Relaxed crystal structures

Sc3Ni20P6 (Fm-3m), relaxed in r2SCAN:
{"group": "Fm-3m", "cell": {"a": 11.051}, "sites": [["Sc", "4a", 0, 0, 0], ["Sc", "8c", 0.25, 0.25, 0.25], ["Ni", "32f", 0.3846, 0.3846, 0.3846], ["Ni", "48h", 0, 0.1756, 0.1756], ["P", "24e", 0.2618, 0, 0]]}

Sc3Co8Ni12P6 (Fm-3m), relaxed in r2SCAN:
{"group": "Fm-3m", "cell": {"a": 11.004}, "sites": [["Sc", "4a", 0, 0, 0], ["Sc", "8c", 0.25, 0.25, 0.25], ["Co", "32f", 0.3838, 0.3838, 0.3838], ["Ni", "48h", 0, 0.1745, 0.1745], ["P", "24e", 0.2687, 0, 0]]}

V3Ni20P6 (Fm-3m), relaxed in r2SCAN:
{"group": "Fm-3m", "cell": {"a": 10.94}, "sites": [["V", "4a", 0, 0, 0], ["V", "8c", 0.25, 0.25, 0.25], ["Ni", "32f", 0.3822, 0.3822, 0.3822], ["Ni", "48h", 0, 0.1748, 0.1748], ["P", "24e", 0.2627, 0, 0]]}

Co13Ni10B6 (Fm-3m), relaxed in PBEsol:
{"group": "Fm-3m", "cell": {"a": 10.295}, "sites": [["Co", "4a", 0, 0, 0], ["Ni", "8c", 0.25, 0.25, 0.25], ["Ni", "32f", 0.3814, 0.3814, 0.3814], ["Co", "48h", 0, 0.1683, 0.1683], ["B", "24e", 0.2753, 0, 0]]}

Co3Ni20B6 (Fm-3m), relaxed in r2SCAN:
{"group": "Fm-3m", "cell": {"a": 10.351}, "sites": [["Co", "4a", 0, 0, 0], ["Co", "8c", 0.25, 0.25, 0.25], ["Ni", "32f", 0.3818, 0.3818, 0.3818], ["Ni", "48h", 0, 0.1692, 0.1692], ["B", "24e", 0.2732, 0, 0]]}

Ni23B6 (Fm-3m), relaxed in PBEsol:
{"group": "Fm-3m", "cell": {"a": 10.301}, "sites": [["Ni", "4a", 0, 0, 0], ["Ni", "8c", 0.25, 0.25, 0.25], ["Ni", "32f", 0.3813, 0.3813, 0.3813], ["Ni", "48h", 0, 0.1693, 0.1693], ["B", "24e", 0.2737, 0, 0]]}

Fe8Ni12Al3B6 (Fm-3m), relaxed in r2SCAN:
{"group": "Fm-3m", "cell": {"a": 10.532}, "sites": [["Al", "4a", 0, 0, 0], ["Al", "8c", 0.25, 0.25, 0.25], ["Fe", "32f", 0.3842, 0.3842, 0.3842], ["Ni", "48h", 0, 0.1706, 0.1706], ["B", "24e", 0.2637, 0, 0]]}

V3Fe8Ni12B6 (Fm-3m), relaxed in r2SCAN:
{"group": "Fm-3m", "cell": {"a": 10.491}, "sites": [["V", "4a", 0, 0, 0], ["V", "8c", 0.25, 0.25, 0.25], ["Fe", "32f", 0.3815, 0.3815, 0.3815], ["Ni", "48h", 0, 0.1703, 0.1703], ["B", "24e", 0.2625, 0, 0]]}

Ni23P6 (Fm-3m), relaxed in PBEsol:
{"group": "Fm-3m", "cell": {"a": 10.833}, "sites": [["Ni", "4a", 0, 0, 0], ["Ni", "8c", 0.25, 0.25, 0.25], ["Ni", "32f", 0.3788, 0.3788, 0.3788], ["Ni", "48h", 0, 0.1733, 0.1733], ["P", "24e", 0.2676, 0, 0]]}

Co8Ni15B6 (Fm-3m), relaxed in r2SCAN:
{"group": "Fm-3m", "cell": {"a": 10.336}, "sites": [["Ni", "4a", 0, 0, 0], ["Ni", "8c", 0.25, 0.25, 0.25], ["Co", "32f", 0.3799, 0.3799, 0.3799], ["Ni", "48h", 0, 0.1694, 0.1694], ["B", "24e", 0.2766, 0, 0]]}

Co12Ni10GeB6 (Fm-3m), relaxed in r2SCAN:
{"group": "Fm-3m", "cell": {"a": 10.401}, "sites": [["Ge", "4a", 0, 0, 0], ["Ni", "8c", 0.25, 0.25, 0.25], ["Ni", "32f", 0.382, 0.382, 0.382], ["Co", "48h", 0, 0.1703, 0.1703], ["B", "24e", 0.2786, 0, 0]]}

VCo12Ni10B6 (Fm-3m), relaxed in r2SCAN:
{"group": "Fm-3m", "cell": {"a": 10.373}, "sites": [["V", "4a", 0, 0, 0], ["Ni", "8c", 0.25, 0.25, 0.25], ["Ni", "32f", 0.3821, 0.3821, 0.3821], ["Co", "48h", 0, 0.1691, 0.1691], ["B", "24e", 0.2755, 0, 0]]}

Co12Ni10PtB6 (Fm-3m), relaxed in r2SCAN:
{"group": "Fm-3m", "cell": {"a": 10.433}, "sites": [["Pt", "4a", 0, 0, 0], ["Ni", "8c", 0.25, 0.25, 0.25], ["Ni", "32f", 0.3825, 0.3825, 0.3825], ["Co", "48h", 0, 0.1718, 0.1718], ["B", "24e", 0.2772, 0, 0]]}
